Relaxed structures from a DFT study of Sb on Ge's site at the 30° Shockley partial in Ge (Fd-3m)

They can include metastable forms and reference structures, such as a clean host or a free molecule. Learned potentials proposed many of the starting structures, and made any amorphous part.

The defect in the dipole's cell (Ge575Sb, charge +1), relaxed in r2SCAN:
576
Lattice="21.4749 -19.7064 0.976 20.3655 19.7064 -0.8394 0 0 16.0607" pbc="T T T"
Ge 12.521 9.409 -0.328
Ge 28.772 10.253 -0.282
Ge 17.226 6.143 -0.162
Ge 26.493 6.964 -0.191
Ge 26.473 9.413 -0.199
Ge 14.859 10.228 -0.211
Ge 14.89 12.697 -0.179
Ge 21.939 2.861 -0.055
Ge 17.278 3.685 -0.095
Ge 24.241 3.688 -0.083
Ge 24.188 6.141 -0.138
Ge 19.547 6.958 -0.135
Ge 19.529 9.415 -0.148
Ge 21.848 10.233 -0.145
Ge 21.856 12.691 -0.113
Ge 17.229 13.514 -0.12
Ge 24.171 13.513 -0.143
Ge 24.208 15.969 -0.075
Ge 17.298 15.975 -0.032
Ge 19.634 16.809 -0.016
Ge 19.742 -0.417 0.085
Ge 15.198 0.403 0.071
Ge 22.039 0.406 0.061
Ge 12.934 -0.431 0.152
Ge 12.969 -2.902 0.285
Ge 26.872 -2.86 0.275
Ge 29.323 -6.957 0.432
Ge 10.748 -6.303 0.459
Ge 31.657 -6.102 0.539
Ge 10.741 -3.897 0.458
Ge 31.681 -3.605 0.499
Ge 8.411 -7.023 0.584
Ge 6.144 -2.897 0.702
Ge 34.048 -2.823 0.898
Ge 6.204 -0.411 0.878
Ge 3.949 0.428 0.977
Ge 41.301 -0.425 1.114
Ge 39.019 0.42 1.178
Ge 4.234 2.886 1.204
Ge 6.603 3.685 1.283
Ge 34.266 -0.374 1.354
Ge 6.648 6.152 1.369
Ge 34.565 3.775 1.499
Ge 34.586 6.213 1.54
Ge 8.997 6.935 1.581
Ge 11.348 10.262 1.643
Ge 32.26 3.005 1.717
Ge 13.715 6.13 1.749
Ge 29.958 7.013 1.67
Ge 29.944 9.451 1.694
Ge 9.6 -0.655 1.792
Ge 11.435 2.807 1.753
Ge 13.755 3.666 1.832
Ge 27.665 6.161 1.804
Ge 16.042 6.955 1.83
Ge 16.034 9.418 1.811
Ge 25.315 10.228 1.818
Ge 25.316 12.677 1.844
Ge 18.457 2.862 1.937
Ge 25.414 2.87 1.924
Ge 20.768 3.681 1.941
Ge 27.706 3.709 1.861
Ge 20.713 6.137 1.882
Ge 23.025 6.956 1.871
Ge 23.004 9.409 1.858
Ge 18.362 10.235 1.857
Ge 18.381 12.696 1.891
Ge 20.707 13.516 1.905
Ge 30.092 -0.387 2.018
Ge 25.545 0.414 2.016
Ge 20.761 15.975 1.983
Ge 23.082 16.806 1.959
Ge 16.285 -0.421 2.132
Ge 23.247 -0.416 2.058
Ge 11.749 0.38 2.132
Ge 18.583 0.408 2.089
Ge 18.769 -16.813 2.195
Ge 21.092 -15.985 2.173
Ge 21.139 -13.526 2.248
Ge 21.061 -3.691 2.208
Ge 16.418 -2.877 2.223
Ge 23.371 -2.87 2.213
Ge 16.528 -12.685 2.307
Ge 23.466 -12.709 2.264
Ge 16.525 -10.235 2.332
Ge 23.479 -10.248 2.296
Ge 18.837 -9.419 2.292
Ge 25.808 -9.435 2.344
Ge 18.81 -6.965 2.278
Ge 25.793 -6.971 2.323
Ge 14.172 -6.166 2.345
Ge 21.122 -6.146 2.267
Ge 14.127 -3.712 2.29
Ge 28.079 -3.682 2.319
Ge 28.121 -6.148 2.407
Ge 9.583 -3.012 2.432
Ge 30.397 -2.815 2.407
Ge 32.241 0.65 2.358
Ge 30.493 -10.285 2.513
Ge 11.897 -9.46 2.456
Ge 11.882 -7.021 2.479
Ge 32.849 -6.957 2.579
Ge 7.257 -6.218 2.611
Ge 7.279 -3.78 2.655
Ge 35.196 -6.166 2.787
Ge 7.58 0.373 2.802
Ge 35.247 -3.7 2.882
Ge 37.616 -2.893 2.952
Ge 2.835 -0.427 2.979
Ge 0.552 0.417 3.041
Ge 37.899 -0.435 3.176
Ge 35.644 0.405 3.277
Ge 7.801 2.821 3.272
Ge 35.702 2.89 3.451
Ge 10.177 6.077 3.624
Ge 33.43 7.015 3.567
Ge 10.173 3.58 3.686
Ge 31.099 3.89 3.691
Ge 31.093 6.296 3.69
Ge 12.512 6.933 3.727
Ge 12.518 9.418 3.68
Ge 28.79 10.237 3.733
Ge 26.503 6.973 3.819
Ge 26.478 9.422 3.814
Ge 14.854 10.238 3.804
Ge 14.879 12.71 3.834
Ge 14.95 2.85 3.884
Ge 28.869 2.898 3.862
Ge 17.271 3.677 3.923
Ge 24.249 3.687 3.929
Ge 17.22 6.137 3.855
Ge 24.198 6.142 3.875
Ge 19.542 6.955 3.881
Ge 19.528 9.413 3.866
Ge 21.848 10.233 3.87
Ge 21.864 12.692 3.899
Ge 17.218 13.518 3.901
Ge 24.182 13.513 3.87
Ge 24.232 15.972 3.935
Ge 28.899 0.426 3.994
Ge 21.947 2.863 3.958
Ge 17.273 15.979 3.985
Ge 19.611 16.808 4.004
Ge 19.79 -0.414 4.086
Ge 26.636 -0.411 4.075
Ge 15.073 0.399 4.12
Ge 22.087 0.409 4.062
Ge 22.223 -16.817 4.173
Ge 17.639 -15.977 4.227
Ge 24.562 -15.988 4.196
Ge 17.589 -3.696 4.231
Ge 24.552 -3.697 4.242
Ge 19.889 -2.869 4.202
Ge 12.766 -0.458 4.231
Ge 17.673 -13.521 4.294
Ge 24.62 -13.527 4.275
Ge 19.988 -12.701 4.265
Ge 26.96 -12.717 4.341
Ge 19.992 -10.243 4.296
Ge 15.368 -9.421 4.349
Ge 22.312 -9.427 4.299
Ge 15.344 -6.972 4.341
Ge 22.288 -6.969 4.284
Ge 24.609 -6.154 4.312
Ge 17.649 -6.149 4.287
Ge 12.971 -2.905 4.308
Ge 26.866 -2.86 4.281
Ge 13.069 -10.261 4.432
Ge 26.984 -10.247 4.366
Ge 29.333 -6.952 4.438
Ge 29.324 -9.436 4.489
Ge 10.701 -6.174 4.484
Ge 31.671 -6.097 4.539
Ge 10.683 -3.711 4.491
Ge 31.691 -3.603 4.467
Ge 8.408 -7.022 4.6
Ge 6.189 -2.927 4.708
Ge 6.403 -0.46 4.824
Ge 34.078 -2.852 4.882
Ge 4.102 0.407 4.941
Ge 32.313 0.643 4.923
Ge 41.232 -0.426 5.173
Ge 38.947 0.417 5.248
Ge 4.257 2.876 5.207
Ge 34.449 -0.419 5.255
Ge 6.618 3.677 5.277
Ge 6.657 6.147 5.372
Ge 34.587 3.781 5.477
Ge 34.593 6.218 5.548
Ge 32.292 2.995 5.597
Ge 9.003 6.934 5.59
Ge 29.953 7.019 5.737
Ge 29.944 9.455 5.737
Ge 11.346 10.264 5.656
Ge 11.404 2.79 5.782
Ge 13.704 6.118 5.765
Ge 27.659 6.166 5.823
Ge 16.035 6.947 5.844
Ge 16.031 9.413 5.821
Ge 25.314 10.224 5.834
Ge 30.265 -0.359 5.917
Ge 18.462 2.863 5.949
Ge 25.409 2.872 5.946
Ge 13.737 3.647 5.851
Ge 27.698 3.715 5.861
Ge 20.716 6.138 5.895
Ge 23.028 6.955 5.882
Ge 23.003 9.408 5.872
Ge 18.361 10.229 5.87
Ge 18.385 12.69 5.899
Ge 25.31 12.673 5.866
Ge 20.711 13.515 5.915
Ge 20.772 3.682 5.954
Ge 20.77 15.974 5.984
Ge 23.094 16.807 5.962
Ge 16.323 -0.422 6.098
Ge 23.217 -0.417 6.104
Ge 18.611 0.409 6.072
Ge 25.505 0.417 6.075
Ge 18.757 -16.815 6.218
Ge 21.082 -15.984 6.196
Ge 21.055 -3.692 6.223
Ge 16.424 -2.877 6.23
Ge 23.363 -2.871 6.223
Ge 21.134 -13.525 6.266
Ge 16.533 -12.681 6.315
Ge 23.461 -12.703 6.282
Ge 16.527 -10.233 6.346
Ge 23.479 -10.242 6.311
Ge 18.837 -9.418 6.309
Ge 18.808 -6.965 6.298
Ge 25.8 -6.963 6.334
Ge 21.119 -6.147 6.284
Ge 14.133 -3.715 6.312
Ge 28.095 -3.665 6.321
Ge 11.574 0.354 6.255
Ge 11.897 -9.462 6.443
Ge 25.81 -9.428 6.36
Ge 11.886 -7.027 6.442
Ge 14.178 -6.168 6.354
Ge 28.132 -6.136 6.409
Ge 30.427 -2.797 6.374
Ge 30.494 -10.286 6.523
Ge 32.842 -6.955 6.589
Ge 7.25 -6.225 6.633
Ge 9.55 -3.001 6.582
Ge 7.256 -3.788 6.704
Ge 35.185 -6.161 6.811
Ge 35.231 -3.69 6.907
Ge 2.904 -0.425 6.934
Ge 7.393 0.411 6.926
Ge 37.592 -2.883 6.976
Ge 0.619 0.417 7.008
Ge 37.747 -0.414 7.241
Ge 9.529 -0.649 7.257
Ge 7.765 2.844 7.305
Ge 35.447 0.455 7.352
Ge 35.658 2.921 7.472
Ge 10.168 6.08 7.642
Ge 33.434 7.016 7.579
Ge 10.154 3.586 7.707
Ge 31.156 3.704 7.687
Ge 31.141 6.167 7.696
Ge 12.508 6.928 7.74
Ge 12.521 9.409 7.686
Ge 28.772 10.253 7.749
Ge 26.493 6.964 7.838
Ge 26.473 9.413 7.831
Ge 14.857 10.23 7.816
Ge 14.888 12.701 7.838
Ge 29.053 0.469 7.922
Ge 14.964 2.851 7.895
Ge 28.862 2.912 7.863
Ge 17.278 3.685 7.935
Ge 24.241 3.688 7.946
Ge 17.226 6.143 7.868
Ge 24.188 6.141 7.893
Ge 19.547 6.958 7.896
Ge 19.528 9.416 7.882
Ge 21.848 10.233 7.885
Ge 21.856 12.691 7.916
Ge 17.227 13.515 7.907
Ge 24.171 13.512 7.888
Ge 21.94 2.861 7.975
Ge 17.298 15.976 7.978
Ge 24.208 15.969 7.955
Ge 19.634 16.809 8.007
Ge 19.742 -0.417 8.115
Ge 26.753 -0.404 8.053
Ge 15.198 0.403 8.102
Ge 22.039 0.406 8.09
Ge 22.238 -16.817 8.179
Ge 17.618 -15.98 8.246
Ge 24.576 -15.991 8.199
Ge 17.582 -3.694 8.249
Ge 24.545 -3.691 8.248
Ge 19.884 -2.871 8.22
Ge 12.934 -0.431 8.182
Ge 17.662 -13.521 8.311
Ge 24.626 -13.53 8.282
Ge 19.981 -12.703 8.282
Ge 19.992 -10.244 8.311
Ge 22.312 -9.426 8.315
Ge 22.292 -6.967 8.298
Ge 24.614 -6.151 8.323
Ge 17.638 -6.149 8.304
Ge 12.969 -2.902 8.316
Ge 26.861 -2.858 8.272
Ge 26.967 -12.727 8.35
Ge 26.984 -10.255 8.377
Ge 13.051 -10.244 8.447
Ge 15.362 -9.428 8.365
Ge 15.333 -6.977 8.359
Ge 29.322 -6.956 8.447
Ge 31.682 -3.602 8.448
Ge 29.322 -9.441 8.5
Ge 10.748 -6.303 8.49
Ge 10.741 -3.897 8.489
Ge 8.411 -7.023 8.614
Ge 31.656 -6.099 8.551
Ge 6.144 -2.897 8.732
Ge 34.044 -2.82 8.908
Ge 6.205 -0.411 8.908
Ge 3.949 0.427 9.007
Ge 41.301 -0.425 9.141
Ge 39.018 0.421 9.201
Ge 4.234 2.885 9.234
Ge 6.603 3.684 9.312
Ge 34.267 -0.374 9.375
Ge 6.647 6.15 9.398
Ge 34.565 3.776 9.523
Ge 34.586 6.213 9.568
Ge 8.997 6.932 9.609
Ge 32.259 3.008 9.746
Ge 29.958 7.012 9.701
Ge 29.944 9.451 9.725
Ge 11.352 10.245 9.665
Ge 9.6 -0.655 9.823
Ge 11.435 2.807 9.783
Ge 13.714 6.132 9.777
Ge 27.666 6.16 9.834
Ge 16.033 9.419 9.838
Ge 25.315 10.227 9.849
Ge 13.755 3.667 9.861
Ge 27.706 3.706 9.886
Ge 20.713 6.137 9.913
Ge 16.042 6.956 9.859
Ge 23.026 6.956 9.902
Ge 23.004 9.409 9.889
Ge 18.362 10.235 9.886
Ge 18.381 12.697 9.918
Ge 25.315 12.677 9.875
Ge 20.706 13.517 9.934
Ge 30.071 -0.331 10.025
Ge 25.544 0.416 10.042
Ge 18.457 2.862 9.967
Ge 25.414 2.871 9.954
Ge 20.769 3.681 9.971
Ge 20.759 15.975 10.009
Ge 23.08 16.806 9.988
Ge 23.246 -0.416 10.087
Ge 18.584 0.408 10.12
Ge 18.769 -16.813 10.222
Ge 21.091 -15.985 10.202
Ge 21.062 -3.691 10.237
Ge 23.372 -2.87 10.24
Ge 16.285 -0.421 10.163
Ge 11.749 0.381 10.163
Ge 21.139 -13.527 10.277
Ge 16.528 -12.685 10.336
Ge 23.465 -12.711 10.293
Ge 23.476 -10.25 10.325
Ge 18.837 -9.419 10.322
Ge 18.81 -6.965 10.309
Ge 21.123 -6.146 10.297
Ge 14.127 -3.712 10.321
Ge 28.019 -3.695 10.332
Ge 16.419 -2.876 10.254
Ge 30.297 -2.768 10.259
Ge 16.525 -10.235 10.362
Ge 25.806 -9.439 10.372
Ge 25.786 -6.975 10.351
Ge 14.172 -6.165 10.376
Ge 28.116 -6.159 10.423
Ge 32.245 0.649 10.381
Ge 30.492 -10.288 10.537
Ge 11.897 -9.46 10.486
Ge 11.882 -7.022 10.51
Ge 9.583 -3.012 10.463
Ge 32.862 -6.977 10.574
Ge 7.257 -6.218 10.642
Ge 7.278 -3.78 10.685
Ge 35.204 -6.173 10.818
Ge 7.579 0.373 10.832
Ge 35.276 -3.704 10.872
Ge 37.638 -2.891 10.971
Ge 2.834 -0.428 11.008
Ge 0.55 0.416 11.07
Ge 37.903 -0.431 11.203
Ge 35.651 0.419 11.291
Ge 7.801 2.821 11.302
Ge 35.705 2.901 11.475
Ge 33.431 7.014 11.597
Ge 10.173 3.579 11.716
Ge 31.1 3.888 11.722
Ge 10.177 6.076 11.654
Ge 31.093 6.295 11.722
Ge 12.521 9.414 11.71
Ge 12.513 6.93 11.757
Ge 26.479 9.42 11.845
Ge 14.856 10.234 11.835
Ge 28.789 10.236 11.763
Ge 14.949 2.852 11.914
Ge 28.867 2.903 11.894
Ge 17.219 6.138 11.884
Ge 24.199 6.141 11.906
Ge 19.541 6.955 11.912
Ge 26.504 6.97 11.851
Ge 19.527 9.414 11.896
Ge 21.847 10.234 11.9
Ge 14.885 12.706 11.865
Ge 21.863 12.693 11.929
Ge 17.223 13.517 11.931
Ge 24.181 13.513 11.9
Ge 28.892 0.432 12.028
Ge 21.948 2.863 11.988
Ge 17.271 3.678 11.953
Ge 24.25 3.686 11.96
Ge 17.277 15.978 12.014
Ge 24.229 15.972 11.965
Ge 19.614 16.808 12.034
Ge 19.791 -0.414 12.117
Ge 26.629 -0.406 12.106
Ge 22.088 0.409 12.093
Ge 22.221 -16.818 12.202
Ge 24.56 -15.991 12.226
Ge 19.892 -2.869 12.233
Ge 15.073 0.4 12.151
Ge 17.643 -15.974 12.255
Ge 17.674 -13.518 12.323
Ge 24.616 -13.531 12.305
Ge 19.99 -12.7 12.295
Ge 19.992 -10.242 12.326
Ge 22.312 -9.427 12.329
Ge 22.287 -6.969 12.315
Ge 24.609 -6.156 12.343
Ge 17.649 -6.149 12.317
Ge 17.591 -3.696 12.262
Ge 24.546 -3.698 12.274
Ge 12.971 -2.904 12.338
Ge 26.857 -2.853 12.316
Ge 12.766 -0.457 12.261
Ge 26.956 -12.726 12.371
Ge 26.974 -10.258 12.396
Ge 15.368 -9.421 12.38
Ge 15.344 -6.972 12.371
Ge 13.069 -10.262 12.462
Ge 29.316 -9.46 12.519
Ge 29.293 -6.98 12.47
Ge 10.7 -6.174 12.514
Ge 10.683 -3.711 12.521
Sb 31.702 -3.589 12.463
Ge 8.408 -7.023 12.631
Ge 31.668 -6.26 12.577
Ge 6.187 -2.927 12.738
Ge 34.26 -2.806 12.931
Ge 6.402 -0.46 12.854
Ge 32.313 0.638 12.946
Ge 4.101 0.406 12.971
Ge 41.232 -0.426 13.203
Ge 4.256 2.875 13.237
Ge 34.477 -0.369 13.292
Ge 38.948 0.419 13.277
Ge 6.617 3.674 13.308
Ge 6.656 6.144 13.404
Ge 34.59 3.779 13.509
Ge 32.293 2.992 13.629
Ge 34.594 6.216 13.579
Ge 9.002 6.929 13.621
Ge 11.35 10.243 13.696
Ge 11.403 2.79 13.813
Ge 13.703 6.119 13.798
Ge 29.953 7.018 13.769
Ge 29.944 9.455 13.768
Ge 13.737 3.648 13.882
Ge 27.7 3.71 13.899
Ge 20.715 6.138 13.925
Ge 27.66 6.163 13.856
Ge 16.035 6.947 13.875
Ge 23.027 6.955 13.912
Ge 16.031 9.412 13.854
Ge 23.003 9.408 13.902
Ge 18.362 10.229 13.901
Ge 25.313 10.224 13.864
Ge 18.386 12.691 13.932
Ge 25.309 12.673 13.896
Ge 20.711 13.515 13.946
Ge 30.258 -0.33 13.963
Ge 18.462 2.863 13.979
Ge 25.409 2.872 13.979
Ge 20.772 3.682 13.984
Ge 20.767 15.974 14.018
Ge 23.091 16.807 13.994
Ge 16.323 -0.422 14.128
Ge 23.218 -0.417 14.137
Ge 18.612 0.409 14.102
Ge 25.506 0.416 14.113
Ge 18.757 -16.813 14.249
Ge 21.083 -15.984 14.226
Ge 21.134 -13.525 14.297
Ge 16.534 -12.682 14.346
Ge 23.461 -12.704 14.313
Ge 23.477 -10.243 14.342
Ge 18.838 -9.418 14.339
Ge 18.808 -6.965 14.329
Ge 21.12 -6.147 14.316
Ge 14.134 -3.715 14.342
Ge 21.058 -3.692 14.256
Ge 16.424 -2.878 14.26
Ge 23.367 -2.871 14.261
Ge 11.574 0.354 14.286
Ge 16.527 -10.233 14.377
Ge 25.809 -9.431 14.392
Ge 25.795 -6.965 14.367
Ge 14.178 -6.168 14.384
Ge 28.066 -3.673 14.364
Ge 11.897 -9.464 14.473
Ge 11.887 -7.028 14.472
Ge 28.129 -6.144 14.455
Ge 30.369 -2.749 14.54
Ge 30.492 -10.291 14.56
Ge 9.549 -3.001 14.612
Ge 32.856 -6.98 14.66
Ge 7.249 -6.225 14.663
Ge 7.255 -3.788 14.734
Ge 35.198 -6.172 14.846
Ge 35.266 -3.704 14.988
Ge 37.616 -2.882 15.017
Ge 2.902 -0.425 14.965
Ge 0.618 0.417 15.04
Ge 7.392 0.411 14.957
Ge 9.529 -0.649 15.287
Ge 37.754 -0.412 15.275
Ge 7.764 2.843 15.336
Ge 35.459 0.466 15.405
Ge 35.663 2.93 15.509
Ge 33.434 7.014 15.611
Ge 10.154 3.586 15.738
Ge 31.157 3.703 15.721
Ge 10.168 6.079 15.676
Ge 31.141 6.166 15.726
Ge 12.508 6.927 15.776
Ge 14.964 2.851 15.926
Ge 28.865 2.908 15.905
Ge 29.06 0.463 15.991
Ge 26.757 -0.407 16.089
Ge 22.237 -16.817 16.211
Ge 24.575 -15.991 16.23
Ge 17.622 -15.977 16.279
Ge 17.664 -13.519 16.342
Ge 24.626 -13.53 16.313
Ge 19.983 -12.702 16.314
Ge 19.993 -10.243 16.342
Ge 22.313 -9.425 16.347
Ge 22.293 -6.967 16.33
Ge 17.638 -6.149 16.335
Ge 17.582 -3.694 16.279
Ge 24.553 -3.69 16.288
Ge 19.884 -2.871 16.251
Ge 26.966 -12.727 16.381
Ge 26.984 -10.255 16.41
Ge 15.362 -9.428 16.396
Ge 15.333 -6.978 16.389
Ge 24.615 -6.15 16.359
Ge 13.051 -10.245 16.478
Ge 29.322 -9.442 16.536
